Relaxed structures: I4/mmm NbGa3(101) on R-3c MgCO3(10-14)

4 cells of NbGa3(101) on 2 of MgCO3(10-14), with [010] along [20-2-1]; the film is strained by −2.5% and −3.9% in the plane and +3.2% along its normal. The learned potential PET-MAD placed the film on the substrate, for up to three pairs of terminations. DFT then relaxed up to 6 Å on each side of the interface, with the rest of the substrate held and the rest of the film rigid, and the same atoms of each slab alone.

The strained slab of I4/mmm NbGa3(101) alone (48 Ga and 16 Nb atoms), relaxed in r2SCAN+rVV10:
64
Lattice="0 7.2608 0 -9.2381 0 0 0 0 26.88" pbc="T T F"
Ga -7.111 0.876 6.767
Ga -2.492 2.692 6.767
Ga -7.111 4.507 6.767
Ga -2.492 6.322 6.767
Ga -4.108 0.877 7.489
Ga -8.727 2.692 7.489
Ga -4.108 4.507 7.489
Ga -8.727 6.322 7.489
Nb -1.232 0.877 8.521
Nb -5.851 2.692 8.521
Nb -1.232 4.507 8.521
Nb -5.851 6.322 8.521
Ga -7.793 0.877 9.353
Ga -3.174 2.692 9.353
Ga -7.793 4.507 9.353
Ga -3.174 6.322 9.353
Ga -5.092 0.877 10.255
Ga -0.473 2.692 10.254
Ga -5.092 4.507 10.255
Ga -0.473 6.322 10.255
Ga -2.452 0.877 11.136
Ga -7.071 2.693 11.136
Ga -2.452 4.508 11.136
Ga -7.071 6.323 11.136
Nb -9.02 0.876 12.046
Nb -4.401 2.692 12.046
Nb -9.02 4.507 12.046
Nb -4.401 6.322 12.046
Ga -6.356 0.879 12.922
Ga -1.737 2.694 12.922
Ga -6.356 4.509 12.922
Ga -1.737 6.324 12.922
Ga -3.673 0.875 13.816
Ga -8.292 2.69 13.816
Ga -3.673 4.505 13.816
Ga -8.292 6.32 13.816
Ga -0.993 0.877 14.713
Ga -5.612 2.693 14.713
Ga -0.993 4.508 14.713
Ga -5.612 6.323 14.713
Nb -7.544 0.875 15.554
Nb -2.925 2.691 15.554
Nb -7.544 4.506 15.554
Nb -2.925 6.321 15.554
Ga -4.893 0.877 16.515
Ga -0.274 2.692 16.515
Ga -4.893 4.507 16.515
Ga -0.274 6.322 16.515
Ga -2.31 0.875 17.392
Ga -6.929 2.691 17.392
Ga -2.31 4.506 17.392
Ga -6.929 6.321 17.392
Ga -8.801 0.872 18.407
Ga -4.182 2.687 18.407
Ga -8.801 4.503 18.407
Ga -4.182 6.318 18.407
Nb -6.086 0.875 19.087
Nb -1.467 2.69 19.087
Nb -6.086 4.505 19.087
Nb -1.467 6.32 19.087
Ga -3.344 0.872 20.065
Ga -7.963 2.687 20.065
Ga -3.344 4.503 20.065
Ga -7.963 6.318 20.065

The interface (28 C, 48 Ga, 28 Mg, 16 Nb and 84 O atoms), relaxed in r2SCAN+rVV10:
204
Lattice="0 7.2608 0 -9.2381 0 0 0 0 48" pbc="T T F"
O -6.215 1.506 7.453
O -1.596 1.506 7.453
O -7.647 5.138 7.453
O -3.028 5.138 7.453
O -8.193 2.322 8.075
C -6.894 2.317 8.13
O -3.574 2.322 8.075
C -2.275 2.317 8.13
C -6.968 5.948 8.129
C -2.349 5.948 8.129
O -5.668 5.951 8.075
O -1.049 5.951 8.075
Mg -4.66 0.52 8.296
Mg -0.041 0.52 8.296
Mg -9.201 4.151 8.296
Mg -4.582 4.151 8.296
O -6.306 3.18 8.919
O -1.687 3.18 8.919
O -7.554 6.811 8.919
O -2.935 6.811 8.919
O -5.275 0.828 10.208
O -0.656 0.828 10.208
O -8.583 4.458 10.208
O -3.964 4.458 10.208
O -7.96 1.653 10.913
C -4.622 1.653 10.943
O -3.341 1.653 10.913
C -0.003 1.653 10.943
Mg -6.915 3.457 10.908
Mg -2.296 3.457 10.908
C -9.236 5.283 10.943
O -5.899 5.284 10.911
C -4.617 5.283 10.943
O -1.279 5.284 10.911
Mg -6.944 7.088 10.908
Mg -2.325 7.088 10.908
O -5.256 2.472 11.695
O -0.637 2.472 11.695
O -8.603 6.102 11.696
O -3.984 6.102 11.696
O -6.284 0.133 12.9
O -1.665 0.133 12.9
O -7.573 3.763 12.9
O -2.954 3.763 12.9
O -8.217 0.952 13.657
C -6.929 0.952 13.657
O -3.598 0.952 13.657
C -2.309 0.952 13.657
Mg -4.619 2.768 13.657
Mg 0 2.768 13.657
C -6.929 4.583 13.657
O -5.64 4.583 13.657
C -2.309 4.583 13.657
O -1.021 4.583 13.657
Mg -4.619 6.398 13.657
Mg 0 6.398 13.657
O -6.284 1.772 14.414
O -1.665 1.772 14.414
O -7.573 5.403 14.414
O -2.954 5.403 14.414
O -8.594 3.071 15.614
O -3.975 3.071 15.614
O -5.263 6.701 15.614
O -0.644 6.701 15.614
O -7.949 0.261 16.371
C -4.619 0.261 16.371
O -3.33 0.261 16.371
C 0 0.261 16.371
Mg -6.929 2.076 16.371
Mg -2.309 2.076 16.371
O -5.908 3.891 16.371
C -4.619 3.891 16.371
O -1.289 3.891 16.371
C 0 3.891 16.371
Mg -6.929 5.706 16.371
Mg -2.309 5.706 16.371
O -5.263 1.081 17.128
O -0.644 1.081 17.128
O -8.594 4.711 17.128
O -3.975 4.711 17.128
O -7.573 2.379 18.328
O -2.954 2.379 18.328
O -6.284 6.01 18.328
O -1.665 6.01 18.328
Mg -4.619 1.384 19.085
Mg 0 1.384 19.085
C -6.929 3.199 19.085
O -5.64 3.199 19.085
C -2.309 3.199 19.085
O -1.021 3.199 19.085
Mg -4.619 5.014 19.085
Mg 0 5.014 19.085
O -8.217 6.829 19.085
C -6.929 6.829 19.085
O -3.598 6.829 19.085
C -2.309 6.829 19.085
O -6.284 0.389 19.843
O -1.665 0.389 19.843
O -7.573 4.019 19.843
O -2.954 4.019 19.843
O -3.993 1.688 21.047
O -0.631 5.32 21.038
O -8.584 1.678 21.055
O -5.264 5.321 21.065
Mg -6.922 0.674 21.831
Mg -2.321 0.696 21.809
C -9.226 2.502 21.8
O -5.909 2.496 21.843
C -4.624 2.508 21.803
O -1.27 2.509 21.795
Mg -6.916 4.325 21.832
Mg -2.297 4.328 21.809
C -9.232 6.133 21.796
O -7.947 6.118 21.835
C -4.617 6.135 21.82
O -3.336 6.137 21.803
O -3.977 3.341 22.532
O -0.638 6.969 22.523
O -8.575 3.317 22.553
O -5.259 6.939 22.592
O -2.943 0.975 23.763
O -1.644 4.632 23.755
O -7.522 0.897 23.854
O -6.269 4.658 23.859
Mg -0.032 0.02 24.459
C -2.311 1.845 24.491
O -1.013 1.82 24.51
Mg -4.575 3.639 24.489
Mg -0.013 3.636 24.475
O -3.572 5.463 24.536
C -2.277 5.493 24.504
C -6.932 1.815 24.562
O -5.643 1.822 24.621
Mg -4.603 7.256 24.556
C -6.874 5.407 24.709
O -8.161 5.466 24.709
O -7.607 2.685 25.192
O -2.938 2.708 25.152
O -1.63 6.332 25.181
O -6.173 6.105 25.545
Ga -3.945 0.676 27.379
Ga -8.695 2.35 27.411
Ga -3.985 4.02 27.428
Ga -8.727 5.921 27.403
Nb -5.843 5.993 27.875
Nb -1.253 0.468 28.271
Nb -5.872 2.324 28.343
Nb -1.257 4.174 28.333
Ga -7.743 0.493 28.878
Ga -7.732 4.167 28.915
Ga -3.176 5.964 28.877
Ga -3.132 2.324 29.087
Ga -5.056 0.436 29.907
Ga -5.087 4.232 29.913
Ga -0.421 2.316 29.956
Ga -0.412 5.967 29.995
Ga -7.085 2.321 30.835
Ga -2.471 0.476 30.859
Ga -2.481 4.183 30.859
Ga -7.082 5.967 30.851
Nb -9.055 0.513 31.797
Nb -4.457 2.329 31.766
Nb -9.058 4.145 31.791
Nb -4.446 5.961 31.814
Ga -6.388 0.521 32.618
Ga -1.77 2.33 32.611
Ga -6.392 4.136 32.619
Ga -1.762 5.96 32.634
Ga -3.695 0.513 33.541
Ga -8.314 2.329 33.541
Ga -3.695 4.144 33.541
Ga -8.314 5.959 33.541
Ga -1.015 0.516 34.439
Ga -5.634 2.331 34.439
Ga -1.015 4.146 34.439
Ga -5.634 5.962 34.439
Nb -7.581 0.514 35.331
Nb -2.962 2.329 35.331
Nb -7.581 4.144 35.331
Nb -2.962 5.959 35.331
Ga -4.903 0.516 36.217
Ga -0.284 2.331 36.217
Ga -4.903 4.146 36.217
Ga -0.284 5.962 36.217
Ga -2.203 0.514 37.134
Ga -6.822 2.329 37.134
Ga -2.203 4.144 37.134
Ga -6.822 5.96 37.134
Ga -8.745 0.514 37.959
Ga -4.126 2.329 37.959
Ga -8.745 4.144 37.959
Ga -4.126 5.96 37.959
Nb -6.065 0.513 38.89
Nb -1.446 2.328 38.89
Nb -6.065 4.143 38.89
Nb -1.446 5.958 38.89
Ga -3.293 0.513 39.844
Ga -7.912 2.328 39.844
Ga -3.293 4.143 39.844
Ga -7.912 5.958 39.844
Ga -0.347 0.511 40.547
Ga -4.966 2.326 40.547
Ga -0.347 4.141 40.547
Ga -4.966 5.957 40.547

The strained slab of I4/mmm NbGa3(101) alone (48 Ga and 16 Nb atoms), relaxed in r2SCAN+rVV10:
64
Lattice="0 7.2608 0 -9.2381 0 0 0 0 26.88" pbc="T T F"
Ga -3.67 0.513 6.856
Ga -8.289 2.327 6.856
Ga -3.67 4.142 6.856
Ga -8.29 5.958 6.856
Nb -0.969 0.512 7.789
Nb -5.588 2.327 7.789
Nb -0.969 4.143 7.789
Nb -5.588 5.958 7.789
Ga -7.5 0.512 8.496
Ga -2.881 2.328 8.496
Ga -7.501 4.143 8.495
Ga -2.882 5.958 8.496
Ga -4.733 0.512 9.462
Ga -0.113 2.327 9.462
Ga -4.733 4.143 9.462
Ga -0.114 5.958 9.462
Ga -2.186 0.512 10.374
Ga -6.805 2.328 10.374
Ga -2.186 4.143 10.374
Ga -6.805 5.958 10.374
Nb -8.792 0.512 11.32
Nb -4.173 2.327 11.32
Nb -8.792 4.142 11.32
Nb -4.173 5.957 11.32
Ga -6.113 0.512 12.142
Ga -1.494 2.328 12.142
Ga -6.113 4.143 12.142
Ga -1.494 5.958 12.142
Ga -3.417 0.511 13.065
Ga -8.036 2.327 13.065
Ga -3.417 4.142 13.065
Ga -8.036 5.957 13.065
Ga -0.737 0.514 13.963
Ga -5.356 2.329 13.963
Ga -0.737 4.144 13.963
Ga -5.356 5.96 13.963
Nb -7.303 0.512 14.855
Nb -2.684 2.327 14.855
Nb -7.303 4.142 14.855
Nb -2.684 5.957 14.855
Ga -4.625 0.514 15.741
Ga -0.006 2.329 15.741
Ga -4.625 4.145 15.741
Ga -0.006 5.96 15.741
Ga -1.925 0.512 16.658
Ga -6.544 2.327 16.658
Ga -1.925 4.143 16.658
Ga -6.544 5.958 16.658
Ga -8.466 0.512 17.483
Ga -3.847 2.327 17.483
Ga -8.466 4.142 17.483
Ga -3.847 5.958 17.483
Nb -5.786 0.511 18.414
Nb -1.167 2.326 18.414
Nb -5.786 4.141 18.414
Nb -1.167 5.957 18.414
Ga -3.014 0.511 19.369
Ga -7.633 2.326 19.369
Ga -3.014 4.141 19.369
Ga -7.633 5.957 19.369
Ga -0.068 0.509 20.071
Ga -4.687 2.324 20.071
Ga -0.068 4.139 20.071
Ga -4.687 5.955 20.071
